Relaxed structures from a DFT study of butanal adsorbed on bare θ-TaN(0001), ending in Ta

They can include metastable forms and reference structures, such as a clean host or a free molecule. Learned potentials proposed many of the starting structures, and made any amorphous part.

A slab (C4H8N36OTa48), relaxed in r2SCAN+rVV10 with the first 36 atoms held:
97
Lattice="10.1499 0 0 -5.0749 8.79 0 0 0 30" pbc="T T F"
Ta 0 0 5
Ta 5.075 0 5
Ta 2.537 1.465 5
Ta 7.612 1.465 5
Ta 0 2.93 5
Ta 5.075 2.93 5
Ta -2.537 4.395 5
Ta 2.537 4.395 5
Ta 0 5.86 5
Ta 5.075 5.86 5
Ta -2.537 7.325 5
Ta 2.537 7.325 5
N 3.383 0 6.44
N 8.458 0 6.44
N 0.846 1.465 6.44
N 5.921 1.465 6.44
N -1.692 2.93 6.44
N 3.383 2.93 6.44
N 0.846 4.395 6.44
N 5.921 4.395 6.44
N -1.692 5.86 6.44
N 3.383 5.86 6.44
N -4.229 7.325 6.44
N 0.846 7.325 6.44
Ta 0 0 7.88
Ta 5.075 0 7.88
Ta 2.537 1.465 7.88
Ta 7.612 1.465 7.88
Ta 0 2.93 7.88
Ta 5.075 2.93 7.88
Ta -2.537 4.395 7.88
Ta 2.537 4.395 7.88
Ta 0 5.86 7.88
Ta 5.075 5.86 7.88
Ta -2.537 7.325 7.88
Ta 2.537 7.325 7.88
N 8.455 0.002 9.321
N 0.848 1.464 9.322
N 5.918 1.466 9.325
N -1.693 2.931 9.323
N 3.385 2.928 9.325
N 0.849 4.395 9.321
N 5.921 4.394 9.33
N -1.694 5.858 9.325
N 3.383 5.86 9.322
N -4.229 7.323 9.323
N 0.844 7.324 9.322
N -1.695 8.785 9.324
Ta -0.002 0.004 10.761
Ta 2.539 1.46 10.769
Ta 7.607 1.471 10.768
Ta 0.005 2.931 10.763
Ta 5.077 2.931 10.779
Ta -2.537 4.394 10.777
Ta 2.544 4.394 10.768
Ta 0.001 5.858 10.765
Ta 5.073 5.859 10.77
Ta -2.54 7.319 10.774
Ta 2.534 7.329 10.764
Ta -0.005 8.787 10.768
N 8.447 0.013 12.173
N 0.851 1.467 12.172
N 5.91 1.457 12.183
N -1.674 2.926 12.177
N 3.386 2.922 12.189
N 0.859 4.391 12.177
N 5.924 4.39 12.22
N -1.687 5.858 12.187
N 3.374 5.869 12.175
N 0.844 7.321 12.174
N 5.911 7.335 12.175
N -1.702 8.77 12.194
Ta 10.132 0.024 13.628
Ta 7.636 1.446 13.639
Ta 2.543 1.46 13.642
Ta 0.019 2.929 13.635
Ta 2.545 4.392 13.64
Ta 0.015 5.846 13.634
Ta 5.04 5.97 13.648
Ta 2.521 7.34 13.641
Ta -0.02 8.771 13.638
Ta 5.074 2.888 13.681
Ta -2.51 4.362 13.662
Ta -2.537 7.299 13.675
O 6.231 3.845 15.167
C 6.257 5.265 15.441
H 5.152 5.573 15.612
H -2.327 7.422 16.03
H -2.23 5.022 16.738
C -3.177 5.571 16.736
C -2.915 7.056 16.904
H -3.855 7.616 16.888
H 6.382 5.189 17.58
H -1.134 6.877 18.116
C -2.101 7.384 18.144
H -1.919 8.456 18.219
H -2.624 7.064 19.048

A slab (C4H8N36OTa48), relaxed in r2SCAN+rVV10 with the first 36 atoms held:
97
Lattice="10.1499 0 0 -5.0749 8.79 0 0 0 30" pbc="T T F"
Ta 0 0 5
Ta 5.075 0 5
Ta 2.537 1.465 5
Ta 7.612 1.465 5
Ta 0 2.93 5
Ta 5.075 2.93 5
Ta -2.537 4.395 5
Ta 2.537 4.395 5
Ta 0 5.86 5
Ta 5.075 5.86 5
Ta -2.537 7.325 5
Ta 2.537 7.325 5
N 3.383 0 6.44
N 8.458 0 6.44
N 0.846 1.465 6.44
N 5.921 1.465 6.44
N -1.692 2.93 6.44
N 3.383 2.93 6.44
N 0.846 4.395 6.44
N 5.921 4.395 6.44
N -1.692 5.86 6.44
N 3.383 5.86 6.44
N -4.229 7.325 6.44
N 0.846 7.325 6.44
Ta 0 0 7.88
Ta 5.075 0 7.88
Ta 2.537 1.465 7.88
Ta 7.612 1.465 7.88
Ta 0 2.93 7.88
Ta 5.075 2.93 7.88
Ta -2.537 4.395 7.88
Ta 2.537 4.395 7.88
Ta 0 5.86 7.88
Ta 5.075 5.86 7.88
Ta -2.537 7.325 7.88
Ta 2.537 7.325 7.88
N 3.384 0 9.322
N 8.455 0 9.325
N 0.846 1.466 9.32
N 5.922 1.463 9.325
N 3.385 2.931 9.324
N 8.457 2.928 9.326
N 0.846 4.395 9.327
N 5.921 4.395 9.322
N -1.69 5.859 9.322
N 3.381 5.859 9.325
N 0.844 7.321 9.325
N 5.918 7.326 9.322
Ta 10.145 0.003 10.764
Ta 2.542 1.466 10.763
Ta 7.612 1.464 10.777
Ta 0.003 2.929 10.768
Ta 5.081 2.929 10.769
Ta 2.536 4.394 10.775
Ta 7.61 4.396 10.765
Ta -0.001 5.856 10.775
Ta 5.073 5.863 10.764
Ta -2.539 7.327 10.763
Ta 2.532 7.322 10.771
Ta 0 8.787 10.768
N 3.383 0.002 12.177
N 0.864 1.45 12.168
N 5.923 1.456 12.192
N 3.395 2.93 12.182
N 8.45 2.933 12.201
N 0.845 4.391 12.2
N 5.915 4.4 12.177
N -1.708 5.866 12.17
N 3.384 5.858 12.187
N 0.84 7.319 12.191
N 5.912 7.331 12.173
N 3.371 8.788 12.189
Ta 2.541 1.457 13.632
Ta 0.004 2.917 13.623
Ta 5.061 2.925 13.642
Ta 7.579 4.443 13.631
Ta 5.074 5.866 13.641
Ta -2.546 7.325 13.638
Ta 2.533 7.34 13.65
Ta -5.064 8.783 13.634
Ta 0 8.783 13.646
Ta 7.604 1.436 13.674
Ta 2.607 4.396 13.673
Ta -0.027 5.871 13.669
O -1.527 3.308 15.09
C -0.322 4.136 15.43
H -0.704 5.182 15.626
H 2.361 3.952 15.895
H 0.488 2.555 16.628
C 0.388 3.644 16.674
H 1.689 5.375 16.734
C 1.762 4.285 16.782
H -0.206 3.88 17.566
H 2.678 2.756 18.007
C 2.55 3.841 18.002
H 3.54 4.299 18.01
H 2.035 4.128 18.921

A slab (C4H8N36OTa48), relaxed in r2SCAN+rVV10 with the first 36 atoms held:
97
Lattice="10.1499 0 0 -5.0749 8.79 0 0 0 30" pbc="T T F"
Ta 0 0 5
Ta 5.075 0 5
Ta 2.537 1.465 5
Ta 7.612 1.465 5
Ta 0 2.93 5
Ta 5.075 2.93 5
Ta -2.537 4.395 5
Ta 2.537 4.395 5
Ta 0 5.86 5
Ta 5.075 5.86 5
Ta -2.537 7.325 5
Ta 2.537 7.325 5
N 3.383 0 6.44
N 8.458 0 6.44
N 0.846 1.465 6.44
N 5.921 1.465 6.44
N -1.692 2.93 6.44
N 3.383 2.93 6.44
N 0.846 4.395 6.44
N 5.921 4.395 6.44
N -1.692 5.86 6.44
N 3.383 5.86 6.44
N -4.229 7.325 6.44
N 0.846 7.325 6.44
Ta 0 0 7.88
Ta 5.075 0 7.88
Ta 2.537 1.465 7.88
Ta 7.612 1.465 7.88
Ta 0 2.93 7.88
Ta 5.075 2.93 7.88
Ta -2.537 4.395 7.88
Ta 2.537 4.395 7.88
Ta 0 5.86 7.88
Ta 5.075 5.86 7.88
Ta -2.537 7.325 7.88
Ta 2.537 7.325 7.88
N 8.458 0 9.322
N 0.844 1.466 9.324
N 5.92 1.464 9.322
N -1.692 2.93 9.33
N 3.386 2.929 9.321
N 0.844 4.392 9.323
N 5.923 4.395 9.325
N -1.694 5.858 9.325
N 3.385 5.859 9.322
N 0.843 7.321 9.321
N 5.918 7.328 9.324
N -1.693 8.789 9.323
Ta -0.003 0.005 10.773
Ta 2.54 1.466 10.764
Ta 7.609 1.466 10.768
Ta 0 2.93 10.777
Ta 5.081 2.931 10.768
Ta -2.536 4.394 10.779
Ta 2.542 4.394 10.763
Ta -0.005 5.854 10.767
Ta 5.076 5.864 10.77
Ta -2.542 7.327 10.769
Ta 2.536 7.321 10.761
Ta -0.003 8.785 10.764
N 3.382 0.001 12.175
N 0.854 1.466 12.182
N 5.911 1.455 12.175
N -1.691 2.931 12.222
N 3.396 2.931 12.177
N 0.864 4.396 12.177
N 5.923 4.402 12.193
N -1.702 5.866 12.185
N 3.388 5.857 12.174
N 0.835 7.309 12.174
N 5.909 7.343 12.194
N 3.372 8.778 12.17
Ta 7.579 1.357 13.646
Ta 2.554 1.469 13.635
Ta 5.079 2.931 13.64
Ta 2.551 4.387 13.636
Ta 0.025 5.874 13.636
Ta 5.075 5.87 13.649
Ta -2.559 7.34 13.644
Ta 2.529 7.301 13.631
Ta -0.01 8.774 13.639
Ta -0.005 0.031 13.659
Ta 0.025 2.953 13.666
Ta -2.542 4.438 13.68
O -1.378 3.495 15.171
C 8.792 2.071 15.441
H 7.679 1.774 15.596
H 9.612 0.687 16.827
C -0.697 1.77 16.765
H 0.294 2.235 16.773
H -1.702 3.331 17.845
H 7.652 1.768 17.942
C 8.632 2.259 17.958
C -0.817 1.981 19.279
H 0.149 2.489 19.322
H 9.513 0.912 19.41
H 8.736 2.326 20.124

A slab (C4H8N36OTa48), relaxed in rev-vdW-DF2 with the first 36 atoms held:
97
Lattice="10.1844 0 0 -5.0922 8.8199 0 0 0 30.102" pbc="T T F"
Ta 0 0 5.017
Ta 5.092 0 5.017
Ta 2.546 1.47 5.017
Ta 7.638 1.47 5.017
Ta 0 2.94 5.017
Ta 5.092 2.94 5.017
Ta -2.546 4.41 5.017
Ta 2.546 4.41 5.017
Ta 0 5.88 5.017
Ta 5.092 5.88 5.017
Ta -2.546 7.35 5.017
Ta 2.546 7.35 5.017
N 3.394 0 6.462
N 8.487 0 6.462
N 0.849 1.47 6.462
N 5.941 1.47 6.462
N -1.698 2.94 6.462
N 3.395 2.94 6.462
N 0.849 4.41 6.462
N 5.941 4.41 6.462
N -1.698 5.88 6.462
N 3.394 5.88 6.462
N -4.243 7.35 6.462
N 0.849 7.35 6.462
Ta 0 0 7.907
Ta 5.092 0 7.907
Ta 2.546 1.47 7.907
Ta 7.638 1.47 7.907
Ta 0 2.94 7.907
Ta 5.092 2.94 7.907
Ta -2.546 4.41 7.907
Ta 2.546 4.41 7.907
Ta 0 5.88 7.907
Ta 5.092 5.88 7.907
Ta -2.546 7.35 7.907
Ta 2.546 7.35 7.907
N 8.485 0.002 9.353
N 0.851 1.47 9.354
N 5.939 1.471 9.356
N -1.699 2.942 9.355
N 3.397 2.939 9.356
N 0.851 4.41 9.353
N 5.942 4.409 9.361
N -1.7 5.877 9.356
N 3.395 5.88 9.354
N 0.848 7.35 9.354
N 5.941 7.348 9.354
N -1.7 8.816 9.355
Ta -0.001 0.003 10.799
Ta 2.548 1.466 10.804
Ta 7.634 1.475 10.804
Ta 0.004 2.941 10.8
Ta 5.094 2.942 10.813
Ta -2.546 4.409 10.815
Ta 2.552 4.409 10.805
Ta 0.001 5.878 10.802
Ta 5.09 5.878 10.806
Ta -2.548 7.344 10.807
Ta 2.543 7.354 10.801
Ta -0.004 8.818 10.803
N 8.477 0.013 12.218
N 0.854 1.471 12.215
N 5.932 1.462 12.223
N -1.682 2.934 12.221
N 3.395 2.933 12.229
N 0.858 4.405 12.218
N -1.691 5.879 12.227
N 3.386 5.886 12.219
N 0.849 7.347 12.217
N -4.249 7.359 12.216
N -1.707 8.8 12.233
N 5.943 4.405 12.26
Ta -0.008 0.017 13.675
Ta 2.55 1.467 13.683
Ta 7.667 1.452 13.68
Ta 0.011 2.942 13.679
Ta 5.083 2.887 13.72
Ta 2.551 4.408 13.685
Ta 7.645 4.391 13.716
Ta 0.008 5.865 13.677
Ta 5.066 5.978 13.692
Ta -2.538 7.334 13.702
Ta 2.531 7.361 13.685
Ta -0.01 8.806 13.682
O 6.255 3.752 15.254
C 6.251 5.174 15.5
H 5.134 5.482 15.65
H -2.375 7.367 16.072
H -2.268 4.969 16.818
C 6.959 5.517 16.798
H -3.92 7.57 16.923
C -2.971 7.009 16.954
H 6.361 5.14 17.65
H -1.19 6.851 18.191
C -2.167 7.359 18.2
H -1.985 8.441 18.26
H -2.701 7.053 19.112

A slab (C4H8N36OTa48), relaxed in vdW-DF2 with the first 36 atoms held:
97
Lattice="10.427 0 0 -5.2135 9.03 0 0 0 30.819" pbc="T T F"
Ta 0 0 5.137
Ta 5.214 0 5.137
Ta 2.606 1.505 5.137
Ta 7.82 1.505 5.137
Ta 0 3.01 5.137
Ta 5.214 3.01 5.137
Ta -2.606 4.515 5.137
Ta 2.606 4.515 5.137
Ta 0 6.02 5.137
Ta 5.213 6.02 5.137
Ta -2.606 7.525 5.137
Ta 2.606 7.525 5.137
N 3.475 0 6.616
N 8.689 0 6.616
N 0.869 1.505 6.616
N 6.083 1.505 6.616
N -1.738 3.01 6.616
N 3.475 3.01 6.616
N 0.869 4.515 6.616
N 6.083 4.515 6.616
N -1.738 6.02 6.616
N 3.475 6.02 6.616
N -4.345 7.525 6.616
N 0.869 7.525 6.616
Ta 0 0 8.095
Ta 5.214 0 8.095
Ta 2.606 1.505 8.095
Ta 7.82 1.505 8.095
Ta 0 3.01 8.095
Ta 5.214 3.01 8.095
Ta -2.606 4.515 8.095
Ta 2.606 4.515 8.095
Ta 0 6.02 8.095
Ta 5.213 6.02 8.095
Ta -2.606 7.525 8.095
Ta 2.606 7.525 8.095
N 8.687 0.002 9.575
N 0.87 1.505 9.576
N 6.08 1.506 9.578
N -1.74 3.012 9.578
N 3.477 3.009 9.578
N 0.872 4.515 9.575
N 6.083 4.514 9.586
N -1.74 6.017 9.579
N 3.477 6.019 9.577
N 0.869 7.524 9.576
N 6.082 7.523 9.577
N -1.74 9.026 9.576
Ta -0.001 0.003 11.056
Ta 2.607 1.5 11.061
Ta 7.815 1.512 11.062
Ta 0.005 3.012 11.058
Ta 5.215 3.012 11.073
Ta -2.607 4.514 11.078
Ta 2.615 4.515 11.063
Ta 0.002 6.018 11.059
Ta 5.212 6.018 11.069
Ta -2.61 7.518 11.064
Ta 2.604 7.529 11.059
Ta -0.004 9.027 11.06
N 8.678 0.016 12.499
N 0.874 1.506 12.497
N 6.068 1.497 12.503
N -1.722 3.007 12.506
N 3.479 3 12.512
N 0.879 4.511 12.501
N -1.73 6.017 12.511
N 3.472 6.029 12.505
N 0.87 7.522 12.498
N 6.069 7.53 12.499
N -1.748 9.009 12.512
N 6.089 4.508 12.555
Ta -0.004 0.016 14.005
Ta 2.607 1.502 14.015
Ta 7.86 1.473 14.009
Ta 0.008 3.015 14.011
Ta 2.602 4.514 14.015
Ta 0.005 6.006 14.009
Ta 5.181 6.138 14.039
Ta -2.584 7.527 14.023
Ta 2.591 7.534 14.015
Ta -0.008 9.015 14.012
Ta 5.191 2.94 14.055
Ta -2.595 4.496 14.063
O 6.38 3.822 15.602
C 6.362 5.256 15.906
H 5.267 5.548 16.048
H -2.646 7.52 16.746
H -2.381 5.057 17.224
C 7.061 5.535 17.241
C -3.207 7.032 17.56
H -4.188 7.519 17.583
H 6.489 5.044 18.041
H -1.457 6.837 18.848
C -2.457 7.277 18.882
H -2.349 8.346 19.074
H -2.993 6.834 19.726
